Relaxed point defects in SrHfO3 (Pnma)

Each is one defect in a periodic cell, named by the atoms that it adds and removes. Nearby atoms may have rearranged, and its site needn't be the most stable one. Unless it was free, the lattice is the bulk crystal's, which may come from another functional.

O in place of one Sr atom (Hf16O49Sr15, charge -1, atomic moments summing to 0.9 μB), loosely relaxed in r2SCAN:
80
Lattice="0 0 11.5371 -5.7978 -8.1642 5.7685 5.7978 -8.1642 5.7685" pbc="T T T"
Sr -0.157 -2.026 2.911
O 1.256 -3.822 4.158
O -1.652 -3.816 4.503
O -0.123 -6.131 5.381
Hf -0.034 -8.176 5.78
Hf 5.774 -8.157 5.792
Sr -2.832 -6.134 5.807
Sr 3.031 -6.133 5.822
Hf -0.037 -4.087 5.779
O 0.022 -2.059 6.149
O -4.13 -8.178 6.931
O 1.569 -7.884 7.057
O 1.563 -4.376 7.061
O 4.387 -7.999 7.262
O -1.324 -7.872 7.382
O -1.334 -4.389 7.376
O -2.84 -10.225 8.271
O 2.943 -10.198 8.325
O -3.553 -6.125 8.391
Hf -2.957 -8.225 8.641
Sr 0.127 -6.128 8.594
Hf 2.859 -12.223 8.68
Sr -0.141 -10.225 8.671
Hf 2.909 -8.131 8.654
Hf 2.91 -4.13 8.656
Sr -0.14 -2.037 8.676
O 2.709 -6.131 9.047
O -2.426 -6.131 9.371
O 1.238 -11.97 9.916
O 1.276 -8.449 9.945
O 1.279 -3.813 9.948
O -4.445 -8.556 9.993
O -1.617 -12 10.217
O -1.598 -8.578 10.231
O 4.182 -8.439 10.248
O -1.597 -3.686 10.226
O -0.193 -6.13 11.136
O 0.003 -14.295 11.161
Hf -0.038 -12.278 11.549
Sr -3.035 -10.262 11.542
Sr 2.764 -10.178 11.489
Hf -5.792 -8.157 11.49
Hf -0.026 -8.158 11.517
Hf -0.03 -4.091 11.519
Sr 3.075 -6.126 11.553
Sr -2.835 -6.131 11.798
O 0.02 -10.197 11.897
O 0.01 -2.068 11.901
O 1.651 -12.23 12.718
O -4.206 -7.97 12.835
O 1.583 -7.878 12.806
O 1.58 -4.391 12.808
O -1.418 -12.427 13.022
O -1.318 -7.902 13.142
O 4.47 -7.926 13.114
O -1.324 -4.364 13.14
O 2.957 -10.2 14.039
O -2.855 -10.227 14.09
Hf 2.847 -12.198 14.429
Hf -2.938 -8.204 14.448
Hf 2.884 -8.164 14.413
Sr 0.106 -6.128 14.394
Hf 2.88 -4.094 14.409
Sr -0.158 -10.24 14.455
O -3.015 -6.132 14.749
O 2.811 -6.13 14.797
O -4.562 -8.456 15.678
O 1.255 -8.439 15.69
O 1.356 -11.863 15.77
O -1.614 -11.986 16.015
O -1.651 -8.447 16.041
O 4.184 -8.418 15.987
O -0.016 -14.295 17.155
Hf 0.004 -12.268 17.26
Sr -3.05 -10.245 17.263
Sr 2.774 -10.161 17.313
O 0.025 -10.202 17.687
O 1.591 -12.457 18.606
O -1.329 -12.5 18.883
Sr 0.083 -14.296 20.109
